Relaxed point defects in MgSnAg2Se4 (I-42m)

Each is one defect in a periodic cell, named by the atoms that it adds and removes. Nearby atoms may have rearranged, and its site needn't be the most stable one. Unless it was free, the lattice is the bulk crystal's, which may come from another functional.

One Se vacancy (Ag12Mg6Se23Sn6, charge +2), relaxed in r2SCAN+rVV10:
47
Lattice="2.9528 -8.8583 -6.1867 2.9528 8.8583 -6.1867 8.8583 -2.9528 6.1867" pbc="T T T"
Ag 5.827 -2.912 -9.522
Ag 9.1 -0.377 -8.759
Ag 5.574 3.252 -8.696
Se 7.172 -1.614 -7.685
Se 4.318 1.302 -7.707
Se 4.613 -4.356 -7.642
Sn 6.041 -5.923 -6.231
Mg 8.792 -3.016 -6.214
Sn 11.8 -0.035 -6.164
Mg 3.001 -2.969 -6.122
Sn 5.847 -0.03 -6.143
Mg 8.839 2.964 -6.102
Se 13.128 -4.427 -4.803
Se 4.422 4.412 -4.753
Se 10.277 -1.5 -4.74
Se 7.432 1.329 -4.675
Se 7.376 -4.476 -4.601
Se 4.39 -1.434 -4.601
Ag 6.12 3.061 -3.299
Ag 8.905 -5.926 -3.076
Ag 11.615 -3.046 -3.137
Ag 5.953 -2.886 -3.133
Ag 3.075 0.272 -3.05
Ag 8.992 -0.032 -2.985
Se 10.318 -10.157 -1.659
Se 1.603 -1.407 -1.621
Se 10.393 1.601 -1.56
Se 4.67 1.654 -1.573
Se 7.461 -1.537 -1.493
Se 7.417 4.459 -1.549
Se 7.417 -7.34 -1.438
Se 10.319 -4.492 -1.409
Se 4.502 -4.3 -1.429
Mg 11.263 5.427 -0.67
Mg 5.931 -0.058 -0.06
Mg 11.757 -0.036 -0.066
Sn 2.906 -2.896 0.008
Sn 8.751 2.85 -0.048
Sn 8.879 -2.98 0.068
Se 10.5 -7.603 1.49
Se 10.299 -1.437 1.53
Se 4.28 -1.326 1.48
Se 7.351 1.418 1.502
Se 7.412 -4.424 1.596
Ag 9.098 -5.951 2.949
Ag 5.851 -2.823 3.002
Ag 9.017 0.248 3.133

One Se vacancy (Ag12Mg6Se23Sn6, charge -2), relaxed in r2SCAN+rVV10:
47
Lattice="2.9528 -8.8583 -6.1867 2.9528 8.8583 -6.1867 8.8583 -2.9528 6.1867" pbc="T T T"
Ag 6.033 -3.06 -9.033
Se 4.632 1.544 -7.868
Se 7.49 -1.253 -7.829
Se 4.493 -4.503 -7.497
Mg 8.792 -2.975 -6.306
Sn 5.931 0.029 -6.239
Mg 2.966 -3.004 -6.109
Sn 5.634 -6.174 -5.733
Se 7.364 -4.43 -4.757
Se 10.31 -1.575 -4.712
Se 4.467 -1.412 -4.697
Se 7.307 1.514 -4.654
Se 4.33 4.457 -4.742
Se 13.212 -4.599 -4.558
Ag 3.626 -6.268 -3.576
Ag 5.6 -8.166 -3.524
Ag 8.817 -0.056 -3.167
Ag 8.768 -5.898 -3.099
Ag 5.895 -3.023 -3.091
Ag 5.731 3.023 -3.065
Ag 11.794 -2.92 -2.984
Ag 3.072 0.154 -3.046
Se 4.455 -4.646 -1.627
Se 10.287 1.502 -1.579
Se 7.438 4.405 -1.556
Se 10.431 -10.335 -1.467
Se 7.291 -7.42 -1.535
Se 1.482 -1.352 -1.52
Se 10.296 -4.467 -1.435
Se 7.339 -1.485 -1.448
Se 4.367 1.594 -1.312
Mg 11.87 0 -0.156
Mg 11.473 5.539 -0.162
Sn 8.871 -8.839 0.025
Mg 5.92 -5.921 -0.011
Sn 3.043 -2.944 -0.043
Sn 8.844 -2.942 0.023
Sn 8.797 2.883 0.007
Mg 5.822 0.015 0.065
Se 10.399 -1.459 1.411
Se 7.39 -4.411 1.549
Se 7.396 1.436 1.563
Se 10.546 -7.561 1.673
Se 4.257 -1.222 1.684
Ag 5.873 -2.773 3.031
Ag 9.011 -5.935 3.059
Ag 9.032 0.025 3.132

One Se vacancy (Ag12Mg6Se23Sn6, charge +1, atomic moments summing to 0.7 μB), loosely relaxed in r2SCAN+rVV10:
47
Lattice="2.9528 -8.8583 -6.1867 2.9528 8.8583 -6.1867 8.8583 -2.9528 6.1867" pbc="T T T"
Ag 5.807 -2.966 -9.494
Ag 9.133 -0.358 -8.756
Ag 5.589 3.246 -8.701
Se 7.193 -1.596 -7.702
Se 4.323 1.305 -7.702
Se 4.622 -4.361 -7.6
Mg 3.026 -2.965 -6.164
Mg 8.776 -3.039 -6.222
Sn 5.874 -0.026 -6.146
Sn 11.817 -0.032 -6.145
Mg 8.861 2.967 -6.13
Sn 5.815 -6.113 -6.045
Se 13.149 -4.431 -4.797
Se 4.436 4.416 -4.751
Se 7.372 -4.505 -4.681
Se 10.276 -1.494 -4.746
Se 7.439 1.37 -4.691
Se 4.396 -1.422 -4.619
Ag 5.972 -2.932 -3.214
Ag 6.064 3.029 -3.239
Ag 8.901 -5.896 -3.146
Ag 11.606 -3.053 -3.136
Ag 8.955 -0.038 -2.982
Ag 3.116 0.286 -3.05
Se 10.346 -10.153 -1.637
Se 1.617 -1.407 -1.625
Se 10.39 1.59 -1.554
Se 7.439 4.471 -1.561
Se 7.422 -1.547 -1.502
Se 4.599 1.681 -1.502
Se 7.47 -7.327 -1.444
Se 10.296 -4.493 -1.414
Se 4.518 -4.287 -1.444
Mg 11.288 5.433 -0.652
Mg 5.905 -0.013 -0.101
Mg 11.765 -0.033 -0.052
Sn 2.919 -2.9 0.006
Sn 8.751 2.863 -0.047
Sn 8.881 -2.954 0.053
Se 10.506 -7.57 1.496
Se 10.304 -1.437 1.538
Se 4.293 -1.32 1.471
Se 7.373 1.404 1.486
Se 7.412 -4.406 1.579
Ag 9.075 -5.934 2.956
Ag 5.873 -2.793 3
Ag 9.047 0.265 3.148

One Se vacancy (Ag12Mg6Se23Sn6, charge -1, atomic moments summing to 0.6 μB), relaxed in r2SCAN+rVV10:
47
Lattice="2.9528 -8.8583 -6.1867 2.9528 8.8583 -6.1867 8.8583 -2.9528 6.1867" pbc="T T T"
Ag 6.008 -3.049 -9.003
Se 4.663 1.574 -7.88
Se 7.498 -1.242 -7.845
Se 4.503 -4.529 -7.464
Mg 8.798 -2.956 -6.311
Sn 5.942 0.042 -6.253
Sn 11.806 -0.009 -6.165
Sn 5.899 5.893 -6.182
Mg 2.963 -2.992 -6.124
Sn 5.667 -6.131 -5.671
Se 7.388 -4.398 -4.716
Se 10.318 -1.561 -4.708
Se 4.475 -1.398 -4.717
Se 7.31 1.522 -4.66
Se 4.334 4.44 -4.712
Se 13.222 -4.605 -4.581
Ag 5.609 -8.183 -3.542
Ag 3.632 -6.215 -3.541
Ag 8.821 -0.038 -3.165
Ag 8.8 -5.885 -3.087
Ag 5.903 -2.976 -3.1
Ag 11.837 -2.903 -2.997
Ag 3.107 0.162 -3.05
Ag 5.735 2.97 -3.029
Se 10.287 1.504 -1.565
Se 10.384 -10.32 -1.517
Se 7.317 -7.415 -1.531
Se 4.415 -4.486 -1.544
Se 10.324 -4.436 -1.453
Se 7.363 -1.476 -1.451
Se 1.528 -1.42 -1.549
Se 7.425 4.384 -1.538
Se 4.336 1.589 -1.262
Mg 11.41 5.471 -0.279
Mg 11.87 -0.012 -0.164
Mg 5.911 -5.9 -0.007
Sn 8.865 -2.935 0.021
Sn 8.782 2.86 0.024
Mg 5.823 -0.013 0.054
Se 10.413 -1.461 1.43
Se 7.412 -4.412 1.542
Se 10.519 -7.587 1.625
Se 4.211 -1.319 1.626
Se 7.378 1.414 1.576
Ag 8.989 -5.969 3.032
Ag 5.852 -2.832 3.021
Ag 9.048 0.044 3.13

One Sn vacancy (Ag12Mg6Se24Sn5, charge -4), relaxed in r2SCAN+rVV10:
47
Lattice="2.9528 -8.8583 -6.1867 2.9528 8.8583 -6.1867 8.8583 -2.9528 6.1867" pbc="T T T"
Mg 5.891 0.002 -12.214
Ag 8.756 -0.214 -9.197
Ag 6.13 -2.85 -9.141
Ag 5.749 2.905 -9.14
Se 4.438 -4.439 -7.713
Se 7.25 -1.31 -7.495
Se 4.584 1.376 -7.495
Mg 8.758 -2.846 -6.334
Mg 3.056 2.86 -6.301
Sn 5.899 -5.907 -6.193
Sn 11.786 0.021 -6.156
Sn 5.916 5.872 -6.175
Mg 3.066 -2.836 -6.117
Mg 8.768 2.849 -6.086
Se 4.548 -1.338 -4.867
Se 7.27 1.356 -4.861
Se 7.381 -4.427 -4.713
Se 10.358 -1.516 -4.716
Se 4.414 4.453 -4.692
Se 4.466 -7.332 -4.598
Se 13.241 -4.462 -4.559
Ag 8.806 0.15 -3.262
Ag 5.737 -2.857 -3.234
Ag 3.016 -0.217 -3.206
Ag 6.027 2.841 -3.239
Ag 8.842 -5.901 -3.104
Ag 11.837 2.922 -3.06
Ag 8.823 5.878 -3.101
Ag 11.904 -2.711 -2.943
Se 7.445 -1.52 -1.604
Se 4.362 1.499 -1.593
Se 7.388 -7.413 -1.52
Se 4.459 -4.39 -1.487
Se 10.328 -4.407 -1.523
Se 10.303 1.461 -1.475
Se 7.354 4.382 -1.492
Se 10.315 -10.36 -1.443
Se 1.464 -1.455 -1.416
Mg 5.921 0 -0.17
Sn 8.874 -2.938 -0.017
Sn 8.886 2.988 0.009
Se 4.456 -1.44 1.436
Se 7.368 1.461 1.436
Se 10.368 -7.374 1.458
Se 7.411 -4.43 1.485
Se 10.333 -1.486 1.507
Ag 8.84 -0.024 3.1

One Sn vacancy (Ag12Mg6Se24Sn5, charge -3, atomic moments summing to 0.7 μB), relaxed in r2SCAN+rVV10:
47
Lattice="2.9528 -8.8583 -6.1867 2.9528 8.8583 -6.1867 8.8583 -2.9528 6.1867" pbc="T T T"
Mg 5.881 -0.013 -12.261
Ag 6.11 -2.875 -9.198
Ag 8.782 -0.119 -9.207
Ag 5.767 2.922 -9.226
Se 4.43 -4.461 -7.742
Se 7.298 -1.364 -7.56
Se 4.598 1.396 -7.562
Sn 5.894 -5.91 -6.214
Mg 3.076 -2.828 -6.171
Mg 8.728 -2.842 -6.186
Mg 3.082 2.794 -6.206
Mg 8.814 2.863 -6.106
Sn 5.91 5.846 -6.145
Se 4.682 -1.219 -5.143
Se 7.269 1.375 -4.91
Se 10.339 -1.412 -4.656
Se 4.449 -7.346 -4.642
Se 13.239 -4.459 -4.563
Se 7.206 -4.352 -4.64
Se 4.483 4.388 -4.622
Ag 8.8 -5.826 -3.191
Ag 5.392 -2.654 -3.195
Ag 3.205 -0.469 -3.216
Ag 8.765 0.277 -3.196
Ag 6.148 2.789 -3.137
Ag 8.81 5.857 -3.055
Ag 11.877 -2.715 -2.97
Ag 11.796 2.928 -3.039
Se 10.308 -4.409 -1.551
Se 7.421 -1.521 -1.611
Se 4.366 1.47 -1.592
Se 10.318 -10.342 -1.459
Se 7.419 -7.387 -1.536
Se 4.443 -4.4 -1.495
Se 1.495 -1.483 -1.43
Se 10.341 1.434 -1.399
Se 7.34 4.408 -1.396
Mg 5.911 -0.02 -0.135
Sn 8.849 -8.822 0.019
Sn 8.859 -2.95 -0.03
Sn 8.878 2.956 0.048
Se 10.361 -7.326 1.456
Se 7.397 -4.421 1.495
Se 4.44 -1.47 1.472
Se 7.359 1.444 1.483
Se 10.402 -1.637 1.555
Ag 8.903 -0.078 3.029

One interstitial Se atom (Ag12Mg6Se25Sn6, charge -2), loosely relaxed in r2SCAN+rVV10:
49
Lattice="2.9528 -8.8583 -6.1867 2.9528 8.8583 -6.1867 8.8583 -2.9528 6.1867" pbc="T T T"
Ag 5.964 -2.186 -9.708
Ag 5.94 2.619 -9.255
Ag 8.967 -0.512 -9.189
Se 7.233 -1.608 -7.517
Se 4.304 1.59 -7.422
Se 4.621 -4.607 -7.29
Mg 8.936 -3.097 -6.166
Mg 8.835 2.759 -6.192
Sn 11.897 -0.167 -6.135
Sn 5.819 0.016 -6.103
Mg 3.084 -3.118 -5.995
Sn 6.112 -5.981 -5.897
Se 13.262 -3.748 -5.052
Se 4.537 4.738 -4.661
Se 10.312 -1.503 -4.642
Se 4.249 -1.291 -4.556
Se 7.233 1.524 -4.591
Se 4.68 -7.624 -4.521
Se 7.546 -4.444 -4.425
Ag 5.728 -2.963 -3.297
Ag 2.576 0.357 -3.204
Ag 8.808 0.057 -3.098
Ag 8.961 -6.232 -2.921
Ag 11.86 -2.916 -2.926
Ag 5.781 3.174 -2.947
Se 7.475 -1.731 -1.702
Se 10.567 -10.108 -1.626
Se 4.515 -4.593 -1.603
Se 1.686 -1.595 -1.603
Se 4.288 1.467 -1.597
Se 10.389 1.495 -1.605
Se 10.516 -4.685 -1.508
Se 7.567 4.46 -1.535
Se 7.368 -7.655 -1.434
Mg 5.955 -0.142 -0.37
Mg 0.377 0.157 -0.241
Sn 8.892 -3.223 -0.134
Sn 3.205 -3.014 -0.056
Sn 9.111 2.955 0.127
Mg 11.56 0.265 0.365
Se 6.828 1.868 0.843
Se 7.356 -4.57 1.418
Se 4.714 -1.524 1.394
Se 9.827 -1.443 1.387
Se 10.378 -7.584 1.605
Se 10.115 1.714 2.199
Ag 7.839 0.334 2.587
Ag 8.926 -5.909 3.009
Ag 6.163 -2.934 3.182

One interstitial Se atom (Ag12Mg6Se25Sn6, charge -1, atomic moments summing to 0.7 μB), relaxed in r2SCAN+rVV10:
49
Lattice="2.9528 -8.8583 -6.1867 2.9528 8.8583 -6.1867 8.8583 -2.9528 6.1867" pbc="T T T"
Ag 6.113 -2.314 -9.835
Ag 8.87 -0.449 -9.177
Ag 5.905 2.662 -9.234
Se 7.179 -1.604 -7.544
Se 4.599 -4.645 -7.379
Se 4.284 1.602 -7.448
Mg 8.892 -3.01 -6.159
Sn 11.853 -0.094 -6.154
Mg 8.818 2.821 -6.245
Mg 3.107 -3.088 -6.065
Sn 5.8 0.043 -6.121
Sn 6.103 -5.953 -5.911
Se 13.306 -3.782 -4.963
Se 10.311 -1.46 -4.656
Se 4.305 -1.336 -4.573
Se 7.284 1.506 -4.646
Se 4.628 4.555 -4.628
Se 4.646 -7.548 -4.521
Se 7.578 -4.455 -4.46
Ag 5.802 -2.981 -3.279
Ag 2.67 0.234 -3.15
Ag 8.815 0.067 -3.086
Ag 11.822 -2.862 -2.963
Ag 9.003 -6.188 -2.882
Ag 5.904 2.992 -2.889
Se 7.473 -1.686 -1.663
Se 10.406 -10.214 -1.623
Se 4.455 -4.518 -1.608
Se 1.571 -1.587 -1.564
Se 10.362 1.546 -1.614
Se 7.34 -7.61 -1.488
Se 10.503 -4.598 -1.493
Se 4.312 1.437 -1.532
Se 7.507 4.482 -1.491
Mg 5.912 -0.18 -0.295
Mg 0.323 0.229 -0.216
Sn 8.886 -3.159 -0.107
Sn 3.102 -2.998 -0.069
Sn 9.056 3.021 0.072
Mg 11.559 0.258 0.306
Se 6.927 1.715 1.009
Se 7.375 -4.565 1.398
Se 4.577 -1.542 1.421
Se 10.411 -7.557 1.542
Se 9.945 -1.484 1.459
Se 10.133 1.806 2.113
Ag 8.14 0.304 2.77
Ag 8.937 -5.954 2.957
Ag 6.055 -3.013 3.075

One interstitial Ag atom (Ag13Mg6Se24Sn6, charge +1), relaxed in r2SCAN+rVV10:
49
Lattice="2.9528 -8.8583 -6.1867 2.9528 8.8583 -6.1867 8.8583 -2.9528 6.1867" pbc="T T T"
Ag 5.865 -2.961 -9.255
Ag 8.8 -0.06 -9.298
Se 4.411 -4.506 -7.748
Se 7.322 -1.471 -7.676
Se 4.472 1.475 -7.679
Mg 2.963 -8.798 -6.201
Sn 5.91 -5.893 -6.216
Mg 8.873 -2.888 -6.193
Sn 5.909 0.008 -6.16
Mg 8.832 2.906 -6.167
Mg 3.045 2.962 -6.162
Sn 5.909 5.913 -6.172
Se 4.478 -7.359 -4.702
Se 7.413 -4.449 -4.734
Se 4.347 -1.415 -4.726
Se 10.332 -1.406 -4.665
Se 13.315 -4.358 -4.64
Se 7.423 1.388 -4.632
Se 4.455 4.476 -4.648
Ag 5.727 -3.08 -3.325
Ag 5.978 2.969 -3.177
Ag 11.805 -2.878 -3.102
Ag 3.047 -5.933 -3.032
Ag 8.68 -5.846 -2.938
Ag 8.883 -0.027 -2.898
Ag 3.047 -0.13 -2.849
Se 10.355 -4.435 -1.558
Se 10.352 -10.264 -1.526
Se 7.329 -7.467 -1.481
Se 4.45 -4.392 -1.465
Se 7.275 -1.673 -1.527
Se 1.41 -1.557 -1.472
Se 4.463 1.565 -1.545
Se 10.419 1.647 -1.474
Se 7.376 4.479 -1.541
Mg 11.833 -5.945 -0.059
Sn 8.874 -8.851 0.005
Sn 8.854 -3.105 -0.005
Mg 5.831 0.012 -0.033
Ag 8.849 -0.03 -0.006
Sn 8.871 3.144 0.009
Se 10.426 -7.464 1.48
Se 7.34 -4.439 1.532
Se 10.429 -1.659 1.511
Se 4.419 -1.474 1.501
Se 7.307 1.654 1.483
Ag 8.992 -5.887 2.891
Ag 8.843 -0.017 2.908
Ag 5.926 -2.888 3.12

One interstitial Mg atom (Ag12Mg7Se24Sn6, charge +1, atomic moments summing to 0.7 μB), relaxed in r2SCAN+rVV10:
49
Lattice="2.9528 -8.8583 -6.1867 2.9528 8.8583 -6.1867 8.8583 -2.9528 6.1867" pbc="T T T"
Ag 5.872 -2.932 -9.297
Ag 8.757 -0.029 -9.252
Se 4.447 -4.423 -7.708
Se 7.317 -1.49 -7.652
Se 4.528 1.498 -7.71
Sn 5.907 -5.847 -6.195
Mg 2.979 -3.018 -6.176
Sn 5.872 -0.023 -6.164
Mg 8.793 2.88 -6.195
Mg 8.848 -2.895 -6.147
Mg 3.197 2.969 -6.12
Se 4.481 -7.357 -4.724
Se 7.426 -4.46 -4.667
Se 13.345 -4.313 -4.665
Se 4.306 -1.383 -4.685
Se 10.377 -1.45 -4.664
Se 7.364 1.404 -4.678
Se 4.525 4.532 -4.635
Ag 5.833 -2.933 -3.303
Ag 5.986 2.966 -3.151
Ag 8.844 -0.051 -3.069
Ag 8.77 -5.961 -3.016
Ag 3.151 -5.894 -3.014
Ag 11.825 -2.888 -3.036
Ag 2.899 -0.022 -2.922
Se 10.486 -4.614 -1.647
Se 4.383 1.611 -1.586
Se 10.314 -10.283 -1.539
Se 7.346 -7.464 -1.486
Se 4.517 -4.315 -1.487
Se 1.395 -1.578 -1.519
Se 7.274 -1.471 -1.456
Se 7.35 4.5 -1.524
Se 10.326 1.507 -1.379
Mg 0.042 0.076 -0.067
Mg 5.671 0.058 -0.081
Sn 8.876 -8.845 0.011
Sn 8.829 -3.328 -0.026
Sn 2.988 -2.905 -0.015
Mg 8.844 -0.091 -0.013
Sn 8.884 3.209 0.005
Se 10.395 -1.486 1.422
Se 7.404 1.528 1.378
Se 10.42 -7.499 1.526
Se 4.384 -1.428 1.522
Se 7.211 -4.61 1.639
Ag 8.909 -6.008 2.96
Ag 5.901 -2.892 3.074
Ag 8.899 -0.003 3.066

One interstitial Sn atom (Ag12Mg6Se24Sn7, charge +2), relaxed in r2SCAN+rVV10:
49
Lattice="2.9528 -8.8583 -6.1867 2.9528 8.8583 -6.1867 8.8583 -2.9528 6.1867" pbc="T T T"
Ag 6.408 -3.298 -8.766
Se 4.451 1.407 -7.831
Se 7.417 -1.298 -7.595
Se 4.425 -4.524 -7.523
Mg 8.867 2.928 -6.152
Sn 6.02 -6.006 -6.062
Mg 2.908 -2.889 -6.09
Mg 8.82 -2.816 -6.093
Sn 5.824 0.075 -6.142
Mg 2.978 8.786 -6.144
Se 4.361 4.608 -4.891
Se 4.41 -7.369 -4.661
Se 13.164 -4.529 -4.749
Se 7.226 1.6 -4.656
Se 7.449 -4.473 -4.637
Se 4.402 -1.404 -4.632
Se 10.369 -1.399 -4.618
Ag 5.876 -2.981 -3.19
Ag 11.763 -3.024 -3.157
Ag 8.715 0.051 -3.221
Ag 5.652 3.144 -3.175
Ag 5.927 -8.776 -3.097
Ag 2.864 0.104 -3.071
Ag 8.899 -6.002 -3.043
Ag 3.008 -5.843 -3.035
Ag 11.827 2.787 -2.975
Se 7.175 4.736 -1.734
Se 7.418 -1.559 -1.592
Se 1.478 -1.481 -1.55
Se 7.419 -7.419 -1.455
Se 10.351 -4.464 -1.52
Se 4.487 -4.395 -1.485
Se 4.453 1.511 -1.539
Se 10.074 1.559 -1.528
Se 10.198 -10.525 -1.429
Mg 11.874 0.036 -0.303
Sn 8.596 3.271 -0.292
Sn 8.801 -3.056 -0.08
Sn 3.077 -2.822 -0.082
Mg 6.016 -0.011 -0.125
Sn 8.897 -8.855 0.034
Se 10.363 -1.513 1.302
Se 4.445 -1.312 1.442
Se 7.438 1.61 1.373
Se 10.356 -7.412 1.536
Se 7.49 -4.52 1.532
Sn 10.203 1.45 1.894
Ag 5.941 -2.918 2.789
Ag 9.331 -0.783 3.599

One interstitial Sn atom (Ag12Mg6Se24Sn7, charge +1, atomic moments summing to 0.6 μB), loosely relaxed in r2SCAN+rVV10:
49
Lattice="2.9528 -8.8583 -6.1867 2.9528 8.8583 -6.1867 8.8583 -2.9528 6.1867" pbc="T T T"
Ag 6.02 2.912 -9.188
Ag 6.598 -3.435 -8.667
Se 4.382 1.469 -7.756
Se 4.365 -4.44 -7.621
Se 7.403 -1.313 -7.518
Mg 8.859 2.886 -6.203
Sn 5.772 0.081 -6.129
Mg 2.997 8.703 -6.144
Sn 5.963 -5.986 -5.979
Mg 8.847 -2.821 -6.028
Se 4.308 4.674 -4.948
Se 13.046 -4.493 -4.806
Se 7.167 1.648 -4.684
Se 4.378 -7.549 -4.589
Se 7.576 -4.48 -4.563
Se 4.352 -1.384 -4.613
Se 10.366 -1.347 -4.588
Ag 5.92 -2.968 -3.298
Ag 8.652 0.104 -3.237
Ag 5.515 3.179 -3.197
Ag 11.752 -2.968 -3.113
Ag 2.86 0.24 -3.075
Ag 5.969 -8.879 -3.049
Ag 8.993 -6.071 -3.041
Se 10.116 1.633 -1.663
Se 7.127 4.728 -1.739
Se 4.545 -4.394 -1.55
Se 1.561 -1.474 -1.567
Se 7.4 -1.544 -1.619
Se 7.466 -7.458 -1.463
Se 10.341 -4.451 -1.513
Se 4.478 1.514 -1.498
Se 10.214 -10.564 -1.404
Sn 8.562 3.208 -0.367
Mg 11.717 0.082 -0.246
Sn 8.769 -3.047 -0.097
Sn 3.135 -2.854 -0.1
Mg 6 -0.025 -0.148
Sn 8.935 -8.876 0.054
Mg 11.761 -5.823 0.071
Se 10.269 -1.482 1.31
Se 7.459 1.56 1.317
Se 4.499 -1.358 1.446
Se 10.447 -7.463 1.533
Se 7.47 -4.559 1.488
Sn 10.207 1.623 2.014
Ag 5.966 -2.979 2.83
Ag 8.993 -6.004 3.12
Ag 9.272 -0.722 3.592

Se in place of one Ag atom (Ag11Mg6Se25Sn6, charge +1), loosely relaxed in r2SCAN+rVV10:
48
Lattice="2.9528 -8.8583 -6.1867 2.9528 8.8583 -6.1867 8.8583 -2.9528 6.1867" pbc="T T T"
Se 5.559 2.454 -9.984
Ag 5.83 -2.883 -9.228
Ag 8.841 0.069 -9.174
Se 4.42 -4.471 -7.696
Se 7.346 -1.427 -7.66
Se 4.398 1.417 -7.595
Sn 6.064 -5.771 -6.272
Sn 11.683 -0.008 -6.298
Mg 8.88 -2.897 -6.173
Mg 3.122 -2.847 -6.188
Sn 5.969 0.048 -6.091
Mg 2.996 3.056 -6.136
Sn 5.907 5.966 -6.095
Se 4.554 -7.457 -4.911
Se 13.257 -4.398 -4.697
Se 10.385 -1.45 -4.656
Se 7.348 -4.324 -4.635
Se 4.596 -1.508 -4.591
Se 7.457 1.485 -4.617
Se 4.424 4.528 -4.587
Ag 8.883 -5.876 -3.224
Ag 3.009 -0.073 -3.11
Ag 5.937 2.975 -3.117
Ag 11.763 -3.038 -3.016
Ag 8.847 -0.077 -3.031
Ag 11.871 2.924 -3.007
Ag 5.798 -3.158 -2.81
Se 10.25 -10.263 -1.587
Se 7.37 -7.238 -1.511
Se 7.39 -1.566 -1.467
Se 1.51 -1.464 -1.476
Se 4.449 1.49 -1.532
Se 10.305 1.476 -1.491
Se 7.385 4.449 -1.491
Se 4.149 -4.527 -1.411
Se 10.291 -4.503 -1.438
Mg 11.684 5.901 -0.12
Mg 5.855 -5.78 0.032
Mg 5.941 0.009 -0.003
Sn 8.864 2.986 -0.014
Sn 8.91 -2.945 0.051
Se 10.333 -7.416 1.419
Se 10.423 -1.497 1.51
Se 7.444 1.485 1.485
Se 7.487 -4.455 1.552
Se 4.406 -1.375 1.554
Ag 5.877 -2.991 3.012
Ag 8.902 -0.048 3.036

Se in place of one Mg atom (Ag12Mg5Se25Sn6, charge +2), relaxed in r2SCAN+rVV10:
48
Lattice="2.9528 -8.8583 -6.1867 2.9528 8.8583 -6.1867 8.8583 -2.9528 6.1867" pbc="T T T"
Ag 5.858 -2.986 -9.195
Ag 5.965 2.916 -9.216
Ag 8.8 -0.069 -9.127
Se 4.327 -4.543 -7.757
Se 7.317 -1.523 -7.596
Se 4.475 1.481 -7.623
Sn 5.878 -5.924 -6.282
Mg 8.837 2.934 -6.201
Mg 2.968 2.997 -6.179
Mg 8.838 -3.012 -6.136
Sn 5.9 0.001 -6.106
Sn 11.739 0.021 -6.115
Se 7.269 -4.508 -4.685
Se 4.442 -1.544 -4.686
Se 4.429 4.504 -4.66
Se 4.446 -7.459 -4.628
Se 13.29 -4.36 -4.599
Se 10.34 -1.51 -4.648
Se 7.366 1.489 -4.639
Ag 3.01 0.044 -3.251
Ag 8.817 -5.887 -3.128
Ag 5.978 -2.924 -3.06
Ag 8.914 0.046 -3.093
Ag 5.898 3.005 -3.062
Ag 11.799 -2.894 -2.963
Se 10.154 -10.347 -1.561
Se 1.63 -1.451 -1.584
Se 7.402 -7.401 -1.524
Se 10.301 -4.454 -1.529
Se 4.438 -4.382 -1.518
Se 7.437 -1.448 -1.515
Se 4.405 1.473 -1.545
Se 10.407 1.56 -1.543
Se 7.429 4.472 -1.515
Sn 8.881 2.963 -0.088
Mg 11.791 -5.937 -0.028
Sn 2.999 -2.962 0.039
Sn 8.872 -2.946 -0.031
Mg 5.948 0.04 -0.024
Se 11.764 5.873 0.005
Se 10.367 -7.461 1.516
Se 7.424 -4.445 1.456
Se 10.309 -1.451 1.465
Se 4.379 -1.38 1.486
Se 7.431 1.569 1.484
Ag 5.859 -2.962 2.904
Ag 8.975 -5.842 3.042
Ag 8.695 -0.112 3.026

Se in place of one Mg atom (Ag12Mg5Se25Sn6, charge -2), loosely relaxed in r2SCAN+rVV10:
48
Lattice="2.9528 -8.8583 -6.1867 2.9528 8.8583 -6.1867 8.8583 -2.9528 6.1867" pbc="T T T"
Ag 5.663 -2.832 -9.302
Ag 5.849 3.093 -9.115
Se 7.38 -1.395 -7.835
Se 4.416 -4.46 -7.666
Se 4.348 1.421 -7.729
Mg 8.883 -2.877 -6.319
Sn 5.92 0.013 -6.275
Sn 5.915 -5.87 -6.118
Mg 2.952 -2.967 -6.135
Mg 8.828 3.024 -6.125
Se 13.276 -4.418 -4.939
Se 7.406 -4.29 -4.743
Se 10.394 -1.514 -4.736
Se 4.51 -1.447 -4.726
Se 7.298 1.485 -4.698
Se 4.332 4.563 -4.73
Se 4.524 -7.191 -4.452
Ag 8.769 -0.14 -3.272
Ag 6.151 -8.792 -3.153
Ag 11.877 -3.199 -3.175
Ag 2.919 0.046 -3.223
Ag 11.355 2.679 -3.217
Ag 5.746 3.003 -3.18
Ag 8.767 -5.797 -3.076
Ag 5.808 -3.047 -3.021
Ag 9.078 5.991 -2.713
Se 1.616 -1.982 -2.157
Se 7.336 4.364 -1.573
Se 7.354 -1.508 -1.5
Se 10.053 1.356 -1.455
Se 4.363 1.49 -1.502
Se 7.392 -7.312 -1.397
Se 10.306 -4.401 -1.438
Se 4.357 -4.352 -1.311
Se 10.566 -10.375 -1.16
Se 1.447 -0.309 -0.104
Mg 11.793 0.072 -0.053
Sn 8.918 -8.883 -0.05
Sn 8.846 -2.905 0.039
Mg 5.821 -0.04 0.014
Sn 2.8 -2.641 0.061
Sn 8.718 2.945 0.092
Se 10.274 -7.39 1.529
Se 7.327 -4.298 1.545
Se 10.269 -1.362 1.507
Se 4.606 -1.602 1.642
Se 7.224 1.453 1.557
Ag 8.638 -0.043 3.173
